Relaxed structures from a DFT study of the reaction Cl* + H* → HCl(g) (recombinative desorption) at the two atoms of one dimer (Ge-Cl and Ge-H) on otherwise clean Si0.75Ge0.25(001)-2×1, strained to the lattice of Si (−1.0%)

They can include metastable forms and reference structures, such as a clean host or a free molecule. Learned potentials proposed many of the starting structures, and made any amorphous part.

A slab (ClGe29H33Si83), relaxed in r2SCAN+rVV10 with the first 64 atoms held:
146
Lattice="15.3748 0 0 0 15.3748 0 0 0 25" pbc="T T F"
H 1.922 0.796 6.033
H 5.766 0.796 6.033
H 9.609 0.796 6.033
H 13.453 0.758 6
H 1.922 3.047 6.033
H 5.766 3.047 6.033
H 9.609 3.047 6.033
H 13.453 3.085 6
H 1.922 4.64 6.033
H 5.766 4.64 6.033
H 9.609 4.602 6
H 13.453 4.602 6
H 1.922 6.891 6.033
H 5.766 6.891 6.033
H 9.609 6.929 6
H 13.453 6.929 6
H 1.922 8.446 6
H 5.766 8.483 6.033
H 9.609 8.483 6.033
H 13.453 8.483 6.033
H 5.766 10.735 6.033
H 9.609 10.735 6.033
H 13.453 10.735 6.033
H 1.922 10.773 6
H 1.922 12.327 6.033
H 5.766 12.327 6.033
H 9.609 12.327 6.033
H 13.453 12.327 6.033
H 1.922 14.579 6.033
H 5.766 14.579 6.033
H 9.609 14.579 6.033
H 13.453 14.579 6.033
Si 1.922 1.922 7.009
Si 5.766 1.922 7.009
Si 9.609 1.922 7.009
Ge 13.453 1.922 7.009
Si 1.922 5.766 7.009
Si 5.766 5.766 7.009
Ge 9.609 5.766 7.009
Ge 13.453 5.766 7.009
Ge 1.922 9.609 7.009
Si 5.766 9.609 7.009
Si 9.609 9.609 7.009
Si 13.453 9.609 7.009
Si 1.922 13.453 7.009
Si 5.766 13.453 7.009
Si 9.609 13.453 7.009
Si 13.453 13.453 7.009
Si 0 1.922 8.391
Ge 3.844 1.922 8.391
Si 7.687 1.922 8.391
Si 11.531 1.922 8.391
Ge 0 5.766 8.391
Si 3.844 5.766 8.391
Si 7.687 5.766 8.391
Si 11.531 5.766 8.391
Si 0 9.609 8.391
Si 3.844 9.609 8.391
Si 7.687 9.609 8.391
Si 11.531 9.609 8.391
Ge 0 13.453 8.391
Ge 3.844 13.453 8.391
Si 7.687 13.453 8.391
Si 11.531 13.453 8.391
Si 7.651 3.846 9.741
Si 11.599 3.844 9.743
Si 7.7 11.529 9.742
Si 11.566 11.531 9.745
Si 7.63 0.002 9.761
Ge 11.544 -0.001 9.798
Si 15.323 0.025 9.78
Si 15.358 3.816 9.774
Si 3.881 3.865 9.765
Si 3.85 7.691 9.751
Ge 7.63 7.684 9.793
Ge 11.541 7.688 9.776
Si 15.353 7.716 9.767
Si 0.008 11.507 9.761
Si 3.88 11.511 9.756
Ge 3.855 15.37 9.85
Si 1.938 3.837 11.045
Si 1.95 11.522 11.042
Si 9.634 11.518 11.049
Ge 9.627 3.849 11.063
Si 1.911 7.697 11.051
Si 9.592 7.686 11.104
Si 1.853 15.371 11.107
Si 9.546 15.368 11.078
Si 5.776 3.84 11.181
Si 13.474 3.812 11.209
Si 5.701 7.687 11.218
Ge 13.483 11.536 11.228
Ge 5.799 11.563 11.212
Si 13.46 0.012 11.253
Ge 13.471 7.715 11.268
Si 5.783 15.353 11.265
Si 1.906 1.934 12.402
Si 9.609 1.9 12.425
Si 1.906 5.763 12.368
Si 9.66 5.785 12.432
Si 1.925 9.617 12.394
Si 9.66 9.609 12.399
Si 1.929 13.425 12.403
Si 9.598 13.438 12.383
Si 13.415 1.924 12.645
Ge 5.698 5.751 12.638
Si 13.506 13.482 12.646
Ge 5.727 1.939 12.663
Ge 13.46 5.716 12.693
Ge 5.735 9.596 12.673
Si 13.452 9.641 12.711
Si 5.792 13.469 12.693
Si 11.43 2.038 13.946
Si 3.69 2.081 13.945
Si 3.673 5.65 13.941
Ge 7.775 5.797 13.945
Si 0.137 5.871 13.938
Si 0.105 9.521 13.927
Si 7.812 9.627 13.888
Si 11.43 9.707 13.941
Si 3.759 13.321 13.916
Ge 11.472 13.376 13.936
Si 0.112 13.542 13.945
Ge 0.053 1.831 13.981
Ge 7.778 1.774 14.01
Si 11.421 5.671 13.968
Si 3.704 9.715 13.967
Si 7.813 13.558 13.954
Si 10.533 0.029 14.695
Si 1.019 3.866 14.718
Si 2.823 7.69 14.675
Si 0.988 11.53 14.695
Si 8.756 11.58 14.682
Ge 2.872 15.368 14.732
Ge 8.78 3.795 14.857
Ge 11.003 7.699 15.172
Ge 8.518 7.754 15.188
Si 3.24 3.862 15.446
Si 0.605 7.701 15.385
Si 10.962 11.516 15.419
Si 11.089 3.846 15.456
Ge 3.276 11.54 15.549
Si 0.581 15.331 15.452
Si 8.324 15.308 15.474
H 11.485 7.719 16.627
Cl 7.628 7.798 17.182

A slab (ClGe29H33Si83), relaxed in r2SCAN+rVV10 with the first 64 atoms held:
146
Lattice="15.3748 0 0 0 15.3748 0 0 0 25" pbc="T T F"
H 1.922 0.796 6.033
H 5.766 0.796 6.033
H 9.609 0.796 6.033
H 13.453 0.758 6
H 1.922 3.047 6.033
H 5.766 3.047 6.033
H 9.609 3.047 6.033
H 13.453 3.085 6
H 1.922 4.64 6.033
H 5.766 4.64 6.033
H 9.609 4.602 6
H 13.453 4.602 6
H 1.922 6.891 6.033
H 5.766 6.891 6.033
H 9.609 6.929 6
H 13.453 6.929 6
H 1.922 8.446 6
H 5.766 8.483 6.033
H 9.609 8.483 6.033
H 13.453 8.483 6.033
H 5.766 10.735 6.033
H 9.609 10.735 6.033
H 13.453 10.735 6.033
H 1.922 10.773 6
H 1.922 12.327 6.033
H 5.766 12.327 6.033
H 9.609 12.327 6.033
H 13.453 12.327 6.033
H 1.922 14.579 6.033
H 5.766 14.579 6.033
H 9.609 14.579 6.033
H 13.453 14.579 6.033
Si 1.922 1.922 7.009
Si 5.766 1.922 7.009
Si 9.609 1.922 7.009
Ge 13.453 1.922 7.009
Si 1.922 5.766 7.009
Si 5.766 5.766 7.009
Ge 9.609 5.766 7.009
Ge 13.453 5.766 7.009
Ge 1.922 9.609 7.009
Si 5.766 9.609 7.009
Si 9.609 9.609 7.009
Si 13.453 9.609 7.009
Si 1.922 13.453 7.009
Si 5.766 13.453 7.009
Si 9.609 13.453 7.009
Si 13.453 13.453 7.009
Si 0 1.922 8.391
Ge 3.844 1.922 8.391
Si 7.687 1.922 8.391
Si 11.531 1.922 8.391
Ge 0 5.766 8.391
Si 3.844 5.766 8.391
Si 7.687 5.766 8.391
Si 11.531 5.766 8.391
Si 0 9.609 8.391
Si 3.844 9.609 8.391
Si 7.687 9.609 8.391
Si 11.531 9.609 8.391
Ge 0 13.453 8.391
Ge 3.844 13.453 8.391
Si 7.687 13.453 8.391
Si 11.531 13.453 8.391
Si 7.607 3.848 9.742
Si 11.559 3.841 9.739
Si 7.658 11.528 9.745
Si 11.532 11.53 9.739
Si 7.677 0.002 9.763
Ge 11.588 0.001 9.795
Si 15.358 0.026 9.776
Si 15.325 3.814 9.772
Si 3.84 3.866 9.768
Si 0.023 7.714 9.766
Si 3.895 7.691 9.752
Ge 7.661 7.684 9.792
Ge 11.571 7.687 9.783
Si 3.841 11.511 9.762
Si 15.351 11.509 9.762
Ge 3.908 15.372 9.841
Si 1.964 7.697 11.05
Si 9.596 11.514 11.039
Si 1.909 0.01 11.081
Si 1.889 3.839 11.053
Ge 9.58 3.838 11.056
Si 9.626 7.679 11.112
Si 1.904 11.532 11.055
Si 9.605 15.373 11.083
Si 13.426 3.8 11.196
Si 5.723 3.851 11.189
Si 5.749 7.69 11.232
Ge 13.436 11.54 11.219
Ge 5.744 11.556 11.225
Si 13.508 0.008 11.255
Ge 13.523 7.713 11.263
Si 5.84 15.356 11.261
Si 1.907 1.926 12.399
Si 9.592 1.903 12.44
Si 1.909 5.767 12.377
Si 9.596 5.768 12.433
Si 1.925 9.616 12.396
Si 9.599 9.612 12.402
Si 9.59 13.431 12.371
Si 1.922 13.46 12.392
Si 13.408 1.921 12.642
Ge 5.726 1.938 12.652
Ge 13.487 5.706 12.672
Ge 5.732 5.755 12.66
Ge 5.773 9.597 12.703
Si 13.482 9.642 12.697
Si 5.783 13.474 12.689
Si 13.5 13.475 12.651
Si 3.692 1.829 13.944
Si 11.422 1.818 13.941
Si 11.437 5.757 13.921
Si 3.693 5.872 13.938
Si 11.449 9.594 13.901
Si 0.12 9.735 13.947
Si 7.838 9.752 13.948
Si 0.112 13.332 13.933
Si 7.811 13.346 13.929
Si 3.744 13.596 13.91
Ge 11.459 13.571 13.94
Ge 0.048 2.025 13.966
Ge 7.754 2.042 14.041
Si 0.146 5.645 13.959
Ge 7.794 5.665 13.998
Si 3.714 9.464 13.954
Si 10.51 3.795 14.745
Si 2.82 3.853 14.677
Si 0.993 7.694 14.671
Ge 2.873 11.539 14.742
Si 10.486 11.558 14.7
Si 0.982 15.349 14.699
Si 8.695 15.364 14.68
Ge 8.346 7.744 15.134
Ge 10.834 7.686 15.206
Si 10.913 0.028 15.429
Si 3.2 7.67 15.412
Si 0.571 11.54 15.438
Si 8.275 11.557 15.425
Ge 3.267 0.005 15.536
Si 0.621 3.867 15.465
Ge 8.263 3.861 15.688
H 11.43 7.701 16.617
Cl 7.582 7.768 17.182

A slab (Ge29H32Si83), relaxed in r2SCAN+rVV10 with the first 64 atoms held:
144
Lattice="15.3748 0 0 0 15.3748 0 0 0 25" pbc="T T F"
H 1.922 0.796 6.033
H 5.766 0.796 6.033
H 9.609 0.796 6.033
H 13.453 0.758 6
H 1.922 3.047 6.033
H 5.766 3.047 6.033
H 9.609 3.047 6.033
H 13.453 3.085 6
H 1.922 4.64 6.033
H 5.766 4.64 6.033
H 9.609 4.602 6
H 13.453 4.602 6
H 1.922 6.891 6.033
H 5.766 6.891 6.033
H 9.609 6.929 6
H 13.453 6.929 6
H 1.922 8.446 6
H 5.766 8.483 6.033
H 9.609 8.483 6.033
H 13.453 8.483 6.033
H 5.766 10.735 6.033
H 9.609 10.735 6.033
H 13.453 10.735 6.033
H 1.922 10.773 6
H 1.922 12.327 6.033
H 5.766 12.327 6.033
H 9.609 12.327 6.033
H 13.453 12.327 6.033
H 1.922 14.579 6.033
H 5.766 14.579 6.033
H 9.609 14.579 6.033
H 13.453 14.579 6.033
Si 1.922 1.922 7.009
Si 5.766 1.922 7.009
Si 9.609 1.922 7.009
Ge 13.453 1.922 7.009
Si 1.922 5.766 7.009
Si 5.766 5.766 7.009
Ge 9.609 5.766 7.009
Ge 13.453 5.766 7.009
Ge 1.922 9.609 7.009
Si 5.766 9.609 7.009
Si 9.609 9.609 7.009
Si 13.453 9.609 7.009
Si 1.922 13.453 7.009
Si 5.766 13.453 7.009
Si 9.609 13.453 7.009
Si 13.453 13.453 7.009
Si 0 1.922 8.391
Ge 3.844 1.922 8.391
Si 7.687 1.922 8.391
Si 11.531 1.922 8.391
Ge 0 5.766 8.391
Si 3.844 5.766 8.391
Si 7.687 5.766 8.391
Si 11.531 5.766 8.391
Si 0 9.609 8.391
Si 3.844 9.609 8.391
Si 7.687 9.609 8.391
Si 11.531 9.609 8.391
Ge 0 13.453 8.391
Ge 3.844 13.453 8.391
Si 7.687 13.453 8.391
Si 11.531 13.453 8.391
Si 7.605 3.849 9.74
Si 11.559 3.844 9.741
Si 3.896 7.691 9.75
Si 7.655 11.527 9.743
Si 11.532 11.529 9.74
Si 7.675 0.002 9.76
Ge 11.59 0 9.793
Si 15.36 0.025 9.774
Si 15.322 3.816 9.773
Si 3.838 3.866 9.768
Si 0.023 7.715 9.765
Ge 7.674 7.683 9.796
Ge 11.581 7.686 9.786
Si 3.838 11.51 9.762
Si 15.346 11.507 9.764
Ge 3.907 15.371 9.84
Si 1.965 7.699 11.046
Si 9.59 11.514 11.035
Si 1.909 0.011 11.08
Si 9.604 0 11.075
Si 1.887 3.84 11.054
Ge 9.574 3.848 11.056
Si 9.64 7.68 11.122
Si 1.9 11.534 11.056
Si 13.511 0.007 11.25
Si 5.723 3.848 11.187
Si 13.425 3.807 11.201
Si 5.755 7.693 11.223
Ge 13.431 11.53 11.227
Ge 5.742 11.558 11.224
Ge 13.532 7.711 11.269
Si 5.84 15.355 11.259
Si 1.909 1.926 12.4
Si 9.594 1.906 12.426
Si 1.91 5.77 12.375
Si 1.923 9.615 12.394
Si 9.631 9.615 12.415
Si 9.592 13.434 12.363
Si 1.921 13.462 12.394
Si 9.631 5.771 12.461
Si 13.412 1.919 12.634
Ge 5.725 5.762 12.65
Si 13.5 13.473 12.645
Ge 5.728 1.935 12.65
Ge 13.473 5.71 12.686
Ge 5.769 9.592 12.697
Si 13.463 9.634 12.712
Si 5.784 13.474 12.688
Si 3.696 1.826 13.945
Si 11.425 1.825 13.922
Si 3.692 5.873 13.936
Si 0.115 9.73 13.943
Si 7.827 9.764 13.949
Si 0.108 13.331 13.932
Si 7.814 13.34 13.923
Si 3.746 13.597 13.91
Ge 11.459 13.557 13.927
Ge 0.047 2.024 13.964
Ge 7.761 2.036 14.026
Si 0.145 5.647 13.955
Ge 7.771 5.651 14.016
Si 11.452 5.853 13.981
Si 3.712 9.464 13.952
Si 11.451 9.499 13.957
Si 10.572 3.841 14.707
Si 2.828 3.85 14.677
Si 0.993 7.693 14.673
Ge 2.874 11.54 14.739
Si 10.533 11.509 14.675
Si 0.976 15.347 14.7
Si 8.7 15.358 14.674
Ge 8.683 7.732 14.818
Si 10.919 0.027 15.414
Si 3.205 7.67 15.413
Si 0.573 11.535 15.432
Si 8.314 11.558 15.419
Ge 3.264 0.003 15.537
Si 0.629 3.868 15.458
Ge 11.068 7.69 15.58
Ge 8.32 3.84 15.671

A slab (Ge29H32Si83), relaxed in r2SCAN+rVV10 with the first 64 atoms held:
144
Lattice="15.3748 0 0 0 15.3748 0 0 0 25" pbc="T T F"
H 1.922 0.796 6.033
H 5.766 0.796 6.033
H 9.609 0.796 6.033
H 13.453 0.758 6
H 1.922 3.047 6.033
H 5.766 3.047 6.033
H 9.609 3.047 6.033
H 13.453 3.085 6
H 1.922 4.64 6.033
H 5.766 4.64 6.033
H 9.609 4.602 6
H 13.453 4.602 6
H 1.922 6.891 6.033
H 5.766 6.891 6.033
H 9.609 6.929 6
H 13.453 6.929 6
H 1.922 8.446 6
H 5.766 8.483 6.033
H 9.609 8.483 6.033
H 13.453 8.483 6.033
H 5.766 10.735 6.033
H 9.609 10.735 6.033
H 13.453 10.735 6.033
H 1.922 10.773 6
H 1.922 12.327 6.033
H 5.766 12.327 6.033
H 9.609 12.327 6.033
H 13.453 12.327 6.033
H 1.922 14.579 6.033
H 5.766 14.579 6.033
H 9.609 14.579 6.033
H 13.453 14.579 6.033
Si 1.922 1.922 7.009
Si 5.766 1.922 7.009
Si 9.609 1.922 7.009
Ge 13.453 1.922 7.009
Si 1.922 5.766 7.009
Si 5.766 5.766 7.009
Ge 9.609 5.766 7.009
Ge 13.453 5.766 7.009
Ge 1.922 9.609 7.009
Si 5.766 9.609 7.009
Si 9.609 9.609 7.009
Si 13.453 9.609 7.009
Si 1.922 13.453 7.009
Si 5.766 13.453 7.009
Si 9.609 13.453 7.009
Si 13.453 13.453 7.009
Si 0 1.922 8.391
Ge 3.844 1.922 8.391
Si 7.687 1.922 8.391
Si 11.531 1.922 8.391
Ge 0 5.766 8.391
Si 3.844 5.766 8.391
Si 7.687 5.766 8.391
Si 11.531 5.766 8.391
Si 0 9.609 8.391
Si 3.844 9.609 8.391
Si 7.687 9.609 8.391
Si 11.531 9.609 8.391
Ge 0 13.453 8.391
Ge 3.844 13.453 8.391
Si 7.687 13.453 8.391
Si 11.531 13.453 8.391
Si 7.65 3.849 9.742
Si 11.602 3.846 9.742
Si 7.7 11.528 9.741
Si 11.57 11.529 9.743
Si 7.629 0.001 9.759
Ge 11.548 -0.001 9.793
Si 15.322 0.024 9.779
Si 15.361 3.816 9.773
Si 3.886 3.867 9.767
Si 3.85 7.691 9.75
Ge 7.619 7.684 9.794
Ge 11.529 7.688 9.78
Si 15.352 7.715 9.766
Si 0.013 11.506 9.759
Si 3.888 11.509 9.759
Ge 3.854 15.369 9.847
Si 1.941 3.839 11.044
Si 1.909 7.696 11.047
Si 1.955 11.521 11.042
Si 9.637 11.522 11.043
Ge 9.631 3.856 11.061
Si 9.578 7.693 11.111
Si 1.853 15.371 11.105
Si 9.55 15.373 11.068
Si 5.78 3.847 11.19
Si 13.476 3.809 11.207
Si 5.693 7.688 11.227
Ge 13.487 11.537 11.224
Ge 5.805 11.551 11.222
Si 13.46 0.011 11.252
Ge 13.466 7.714 11.262
Si 5.781 15.351 11.259
Si 1.906 1.934 12.4
Si 9.607 1.902 12.413
Si 1.905 5.765 12.369
Si 1.927 9.614 12.39
Si 9.619 9.618 12.414
Si 1.93 13.425 12.401
Si 9.598 13.444 12.37
Si 9.62 5.793 12.451
Si 13.413 1.923 12.644
Si 13.506 13.479 12.644
Ge 5.729 1.934 12.656
Ge 13.466 5.719 12.686
Ge 5.719 5.755 12.657
Ge 5.765 9.588 12.697
Si 13.462 9.637 12.703
Si 5.792 13.468 12.687
Si 11.424 2.038 13.933
Si 3.693 2.077 13.94
Si 3.679 5.652 13.937
Si 0.138 5.873 13.943
Si 0.111 9.52 13.928
Si 11.442 9.742 13.929
Si 3.762 13.32 13.914
Ge 11.469 13.362 13.927
Si 0.112 13.543 13.943
Si 7.816 13.543 13.936
Ge 0.051 1.828 13.977
Ge 7.78 1.779 13.995
Si 11.433 5.619 13.969
Ge 7.77 5.924 14.013
Si 7.818 9.505 13.97
Si 3.711 9.709 13.958
Si 10.537 0.021 14.681
Si 1.016 3.863 14.719
Si 2.819 7.688 14.67
Si 0.991 11.533 14.693
Si 8.703 11.524 14.652
Ge 2.868 15.366 14.728
Ge 8.712 3.848 14.826
Ge 10.611 7.69 14.8
Si 3.236 3.861 15.435
Si 0.604 7.702 15.39
Si 10.916 11.521 15.422
Si 11.028 3.821 15.46
Ge 3.278 11.535 15.541
Si 0.577 15.331 15.453
Si 8.332 15.303 15.456
Ge 8.246 7.765 15.647
